Relaxed surfaces of Ga5Hf14C10Sc2Br (P-6m2)

Miller indices refer to the conventional cell with roughly a = 3.3 Å, c = 51.8 Å. A slab's termination, or an adsorbate's site, needn't be the most stable one. Unless it was free, the lattice is the bulk crystal's, which may come from another functional.

A (0001) slab (2 Br, 20 C, 10 Ga, 28 Hf and 4 Sc atoms), relaxed in r2SCAN:
64
Lattice="3.306 0 0 0 5.7262 0 0 0 66.8872" pbc="T T F"
Br 0 0.069 7.618
Sc 1.653 4.808 9.649
Sc 0 1.865 9.697
C 1.653 0.952 10.795
C 0 3.812 10.754
Hf 1.653 2.866 12.157
Hf 0 5.716 12.178
C 0 1.905 13.543
C 1.653 4.767 13.542
Hf 1.653 0.951 14.727
Hf 0 3.81 14.722
Ga 1.653 2.867 16.953
Ga 0 5.718 16.952
Hf 1.653 0.952 19.167
Hf 0 3.815 19.169
C 0 1.907 20.411
C 1.653 4.77 20.412
Hf 1.653 2.862 21.657
Hf 0 5.725 21.656
Ga 1.653 0.953 23.871
Ga 0 3.815 23.871
Hf 0 0 26.108
Hf 1.653 2.863 26.108
C 0 1.907 27.274
C 1.653 4.771 27.274
Hf 1.653 0.953 28.66
Hf 0 3.817 28.66
C 0 -0.001 30.043
C 1.653 2.863 30.043
Hf 0 1.907 31.213
Hf 1.653 4.77 31.213
Ga 1.653 0.955 33.444
Ga 0 3.818 33.444
Hf 0 1.907 35.674
Hf 1.653 4.77 35.674
C 0 -0.001 36.844
C 1.653 2.863 36.844
Hf 1.653 0.953 38.227
Hf 0 3.817 38.227
C 0 1.908 39.613
C 1.653 4.771 39.613
Hf 0 0 40.779
Hf 1.653 2.863 40.779
Ga 1.653 0.952 43.016
Ga 0 3.816 43.016
Hf 1.653 2.862 45.231
Hf 0 5.725 45.231
C 0 1.907 46.475
C 1.653 4.77 46.476
Hf 1.653 0.951 47.718
Hf 0 3.815 47.72
Ga 0 0.004 49.934
Ga 1.653 2.855 49.935
Hf 1.653 0.947 52.166
Hf 0 3.814 52.16
C 0 1.904 53.345
C 1.653 4.768 53.345
Hf 0 0.003 54.73
Hf 1.653 2.853 54.709
C 1.653 0.949 56.133
C 0 3.815 56.092
Sc 0 1.945 57.238
Sc 1.653 4.728 57.19
Br 1.653 2.932 59.269

A (10-10) slab (4 Br, 40 C, 20 Ga, 56 Hf and 8 Sc atoms), relaxed in r2SCAN with the first 84 atoms held:
128
Lattice="3.306 0 0 0 51.8872 0 0 0 31.2243" pbc="T T F"
Hf 1.653 4.785 12.272
Ga 1.653 9.574 12.272
Hf 1.653 14.28 12.272
Hf 1.653 18.726 12.272
C 1.653 22.671 12.272
C 1.653 29.216 12.272
Hf 1.653 33.161 12.272
Hf 1.653 37.607 12.272
Ga 1.653 42.313 12.272
Hf 1.653 47.102 12.272
C 0 3.402 13.226
Hf 0 7.336 13.226
Hf 0 11.79 13.226
Ga 0 16.497 13.226
Hf 0 21.283 13.226
Br 0 25.944 13.226
Hf 0 30.605 13.226
Ga 0 35.391 13.226
Hf 0 40.097 13.226
Hf 0 44.551 13.226
C 0 48.485 13.226
Hf 1.653 2.234 14.181
C 1.653 6.172 14.181
C 1.653 13.036 14.181
C 1.653 19.904 14.181
Sc 1.653 23.764 14.181
Sc 1.653 28.123 14.181
C 1.653 31.983 14.181
C 1.653 38.851 14.181
C 1.653 45.716 14.181
Hf 1.653 49.653 14.181
Ga 0 0 15.135
Hf 0 4.785 15.135
Ga 0 9.574 15.135
Hf 0 14.28 15.135
Hf 0 18.726 15.135
C 0 22.671 15.135
C 0 29.216 15.135
Hf 0 33.161 15.135
Hf 0 37.607 15.135
Ga 0 42.313 15.135
Hf 0 47.102 15.135
C 1.653 3.402 16.089
Hf 1.653 7.336 16.089
Hf 1.653 11.79 16.089
Ga 1.653 16.497 16.089
Hf 1.653 21.283 16.089
Br 1.653 25.944 16.089
Hf 1.653 30.605 16.089
Ga 1.653 35.391 16.089
Hf 1.653 40.097 16.089
Hf 1.653 44.551 16.089
C 1.653 48.485 16.089
Hf 0 2.234 17.044
C 0 6.172 17.044
C 0 13.036 17.044
C 0 19.904 17.044
Sc 0 23.764 17.044
Sc 0 28.123 17.044
C 0 31.983 17.044
C 0 38.851 17.044
C 0 45.716 17.044
Hf 0 49.653 17.044
Ga 1.653 0 17.998
Hf 1.653 4.785 17.998
Ga 1.653 9.574 17.998
Hf 1.653 14.28 17.998
Hf 1.653 18.726 17.998
C 1.653 22.671 17.998
C 1.653 29.216 17.998
Hf 1.653 33.161 17.998
Hf 1.653 37.607 17.998
Ga 1.653 42.313 17.998
Hf 1.653 47.102 17.998
C 0 3.402 18.952
Hf 0 7.336 18.952
Hf 0 11.79 18.952
Ga 0 16.497 18.952
Hf 0 21.283 18.952
Hf 0 30.605 18.952
Ga 0 35.391 18.952
Hf 0 40.097 18.952
Hf 0 44.551 18.952
C 0 48.485 18.952
Br 0 25.944 7.054
Sc 1.653 23.742 8.437
Sc 1.653 28.146 8.437
C 0 22.697 9.337
C 0 29.19 9.337
Ga 0 9.575 9.879
Ga 0 42.312 9.879
Br 1.653 25.944 10.2
Hf 1.653 7.319 10.474
Hf 1.653 11.812 10.49
Hf 1.653 21.323 10.491
Hf 1.653 30.564 10.491
Hf 1.653 40.075 10.49
Hf 1.653 44.568 10.474
C 0 6.094 11.265
C 0 13.085 11.277
C 0 19.918 11.297
Sc 0 23.79 11.31
Sc 0 28.097 11.31
C 0 31.969 11.297
C 0 38.802 11.277
C 0 45.793 11.265
Hf 1.653 2.186 19.89
C 1.653 6.175 19.905
C 1.653 12.986 19.948
C 1.653 38.901 19.948
C 1.653 45.712 19.905
Hf 1.653 49.701 19.89
C 1.653 19.961 19.955
C 1.653 31.926 19.955
Hf 0 4.764 20.72
Hf 0 14.255 20.735
Hf 0 37.632 20.735
Hf 0 47.124 20.72
Hf 0 18.745 20.752
Hf 0 33.142 20.752
Ga 0 0 20.904
Ga 1.653 16.492 21.344
Ga 1.653 35.396 21.344
C 1.653 3.463 21.81
C 1.653 48.425 21.81
Hf 0 2.288 22.635
Hf 0 49.599 22.635
Ga 1.653 0 23.256

A (10-12) slab (4 Br, 40 C, 20 Ga, 56 Hf and 8 Sc atoms), relaxed in r2SCAN with the first 71 atoms held:
128
Lattice="3.306 0 0 0 52.2022 0 0 0 29.9328" pbc="T T F"
C 1.653 22.011 11.884
Hf 1.653 39.541 11.898
C 1.653 5.402 11.971
C 0 31.371 11.957
Ga 0 15.769 12.155
Ga 0 51.365 12.243
Hf 1.653 43.968 12.387
C 1.653 28.516 12.602
C 1.653 12.224 12.724
Hf 0 20.526 12.68
C 0 38.198 12.71
Hf 0 3.919 12.768
C 1.653 47.878 12.818
Hf 1.653 32.437 13.035
Br 0 25.159 13.192
Ga 0 8.678 13.293
C 1.653 19.051 13.478
Hf 1.653 36.857 13.522
C 0 45.021 13.463
C 1.653 2.44 13.565
Hf 0 29.792 13.703
Hf 0 13.356 13.809
Sc 1.653 22.888 13.901
Hf 0 48.935 13.895
Hf 1.653 6.35 13.996
Ga 1.653 41.535 14.039
Ga 0 34.549 14.228
Hf 0 17.776 14.297
Hf 0 1.173 14.385
Sc 1.653 27.221 14.379
Hf 1.653 10.776 14.485
Hf 1.653 46.294 14.564
C 0 21.697 14.73
Hf 0 39.227 14.744
C 0 5.087 14.817
C 1.653 31.057 14.803
Ga 1.653 15.455 15.001
Ga 1.653 51.051 15.089
Hf 0 43.654 15.233
C 0 28.202 15.448
Hf 1.653 20.212 15.526
Hf 1.653 3.605 15.614
C 0 11.91 15.57
C 1.653 37.884 15.556
C 0 47.564 15.664
Hf 0 32.123 15.881
Br 1.653 24.845 16.038
Ga 1.653 8.364 16.139
C 0 18.737 16.324
C 1.653 44.707 16.309
C 0 2.126 16.411
Hf 0 36.543 16.368
Hf 1.653 29.478 16.549
Hf 1.653 13.042 16.655
Sc 0 22.574 16.747
Hf 1.653 48.621 16.741
Hf 0 6.036 16.842
Ga 0 41.221 16.885
Hf 1.653 17.462 17.143
Ga 1.653 34.235 17.074
Hf 1.653 0.859 17.231
Sc 0 26.907 17.225
Hf 0 10.462 17.331
Hf 0 45.98 17.41
C 1.653 21.383 17.576
C 0 30.743 17.649
Hf 1.653 38.913 17.59
C 1.653 4.773 17.663
Ga 0 15.141 17.847
Ga 0 50.737 17.935
Hf 1.653 43.34 18.079
Br 0 25.846 7.058
Ga 0 9.261 8.076
Sc 1.653 23.526 8.192
Hf 1.653 6.93 8.437
Sc 1.653 27.902 8.673
Hf 1.653 11.432 8.943
Ga 1.653 42.107 8.855
C 0 22.387 8.971
C 0 5.67 9.125
Hf 0 39.79 9.194
C 0 28.834 9.683
Hf 0 44.33 9.682
C 1.653 38.446 9.849
C 0 12.587 9.878
Hf 1.653 20.894 9.959
Hf 1.653 4.259 10.057
Br 1.653 25.509 10.186
Ga 1.653 8.995 10.439
C 0 19.409 10.6
C 1.653 45.411 10.617
C 0 2.771 10.715
Hf 0 37.15 10.736
Hf 1.653 13.666 11.024
Hf 1.653 30.072 10.985
Sc 0 23.24 11.056
Hf 0 6.711 11.175
Ga 0 41.861 11.199
Hf 1.653 18.134 11.436
Hf 1.653 1.52 11.528
Sc 0 27.523 11.515
Ga 1.653 34.867 11.583
Hf 0 11.066 11.658
Hf 0 46.597 11.853
Hf 0 19.923 18.231
Hf 0 3.288 18.33
C 1.653 27.937 18.303
C 1.653 11.546 18.455
C 0 37.587 18.45
C 1.653 47.223 18.484
Hf 1.653 31.869 18.699
Hf 1.653 36.237 19.094
C 1.653 18.488 19.179
Hf 0 29.207 19.247
C 0 44.388 19.155
C 1.653 1.853 19.278
Hf 0 12.723 19.373
Hf 0 48.351 19.544
Ga 0 34.02 19.826
Hf 0 17.234 19.864
Hf 0 0.582 19.958
Hf 1.653 45.706 20.11
Ga 1.653 14.9 20.213
C 1.653 30.417 20.538
Ga 1.653 50.523 20.636
Hf 0 31.521 21.302
C 0 46.894 21.384
Hf 1.653 48.016 22.141

A (10-13) slab (4 Br, 40 C, 20 Ga, 56 Hf and 8 Sc atoms), relaxed in r2SCAN with the first 74 atoms held:
128
Lattice="3.306 0 0 1.653 52.5933 0 0 0 30.1508" pbc="T T F"
Hf 1.653 17.696 11.819
Hf 1.653 29.726 11.876
C 3.306 47.834 11.972
Hf 3.306 36.791 12.078
Hf 3.306 3.474 12.367
Ga 3.306 15.34 12.397
Sc 3.306 27.122 12.413
C 1.653 21.588 12.464
C 1.653 44.946 12.461
Ga 1.653 34.448 12.658
C 1.653 11.77 12.773
Ga 3.306 41.434 12.847
C 3.306 30.93 13.043
C 1.653 1.954 13.083
Ga 3.306 8.198 13.149
Hf 1.653 48.831 13.104
Hf 3.306 20.062 13.178
Hf 1.653 39.091 13.427
C 1.653 28.044 13.533
Hf 3.306 46.158 13.629
Hf 1.653 5.835 13.725
Hf 3.306 0.645 13.834
Hf 3.306 12.841 13.918
C 1.653 18.546 13.895
Br 3.306 24.66 13.94
Hf 1.653 31.936 14.177
C 3.306 37.706 14.165
Hf 1.653 43.485 14.154
Ga 3.306 50.879 14.41
C 3.306 4.53 14.477
Hf 1.653 10.229 14.453
Sc 1.653 22.354 14.525
Hf 3.306 17.228 14.644
Hf 3.306 29.259 14.701
C 1.653 47.366 14.796
Hf 1.653 36.323 14.903
Hf 1.653 3.006 15.192
Ga 1.653 14.872 15.222
Sc 1.653 26.655 15.237
C 3.306 21.12 15.288
C 3.306 44.478 15.286
Ga 3.306 33.98 15.483
C 3.306 11.302 15.598
Ga 1.653 40.966 15.672
C 3.306 1.486 15.908
C 1.653 30.462 15.868
Hf 3.306 48.363 15.929
Ga 1.653 7.731 15.974
Hf 1.653 19.594 16.003
Hf 3.306 38.624 16.251
C 3.306 27.577 16.357
Hf 1.653 45.69 16.454
Hf 3.306 5.367 16.55
Hf 1.653 0.177 16.658
Hf 1.653 12.374 16.743
C 3.306 18.079 16.72
Br 1.653 24.192 16.764
Hf 3.306 31.469 17.001
C 1.653 37.239 16.989
Hf 3.306 43.018 16.979
Ga 1.653 50.411 17.235
C 1.653 4.063 17.302
Hf 3.306 9.761 17.277
Sc 3.306 21.886 17.35
Hf 1.653 16.761 17.469
Hf 1.653 28.791 17.526
C 3.306 46.899 17.621
Hf 3.306 35.856 17.728
Hf 3.306 2.539 18.017
Ga 3.306 14.405 18.046
C 1.653 20.652 18.113
Sc 3.306 26.187 18.062
C 1.653 44.011 18.11
Ga 1.653 33.513 18.307
Br 3.306 25.669 7.851
Ga 3.306 9.049 7.983
Hf 1.653 6.7 8.213
C 3.306 5.4 8.825
Hf 1.653 44.401 8.774
Sc 1.653 23.274 8.861
Hf 1.653 11.175 8.959
C 3.306 22.094 9.575
Sc 1.653 27.607 9.561
C 3.306 45.466 9.601
Hf 1.653 3.944 9.68
C 3.306 12.283 9.951
Ga 1.653 41.811 10.115
C 3.306 2.416 10.262
Ga 1.653 8.658 10.326
Hf 1.653 20.549 10.487
C 3.306 28.537 10.6
Hf 3.306 39.555 10.727
Hf 3.306 6.334 10.93
Hf 1.653 46.588 10.945
Hf 1.653 1.132 11.015
Br 1.653 25.164 10.959
C 3.306 19.032 11.051
Hf 1.653 13.301 11.153
C 1.653 38.174 11.3
Hf 3.306 43.899 11.349
Hf 3.306 10.67 11.646
C 1.653 4.977 11.656
Sc 3.306 22.85 11.696
Ga 1.653 51.362 11.787
Ga 3.306 40.487 18.312
C 1.653 10.782 18.459
Hf 3.306 19.159 18.688
C 3.306 29.979 18.669
Hf 1.653 47.948 18.731
C 1.653 1.053 18.796
Hf 1.653 38.15 19.032
Hf 3.306 45.26 19.138
C 1.653 27.154 19.192
Hf 3.306 11.908 19.439
Hf 1.653 52.306 19.378
C 1.653 17.675 19.557
Hf 1.653 31.054 19.788
C 3.306 36.793 19.841
Ga 3.306 50.037 19.967
Hf 3.306 16.386 20.173
Hf 3.306 28.372 20.202
Ga 1.653 14.036 20.396
Hf 1.653 35.413 20.425
C 1.653 46.386 20.48
Ga 3.306 33.151 21.01
Hf 3.306 47.45 21.309
C 1.653 29.51 21.553
Hf 3.306 30.58 22.366
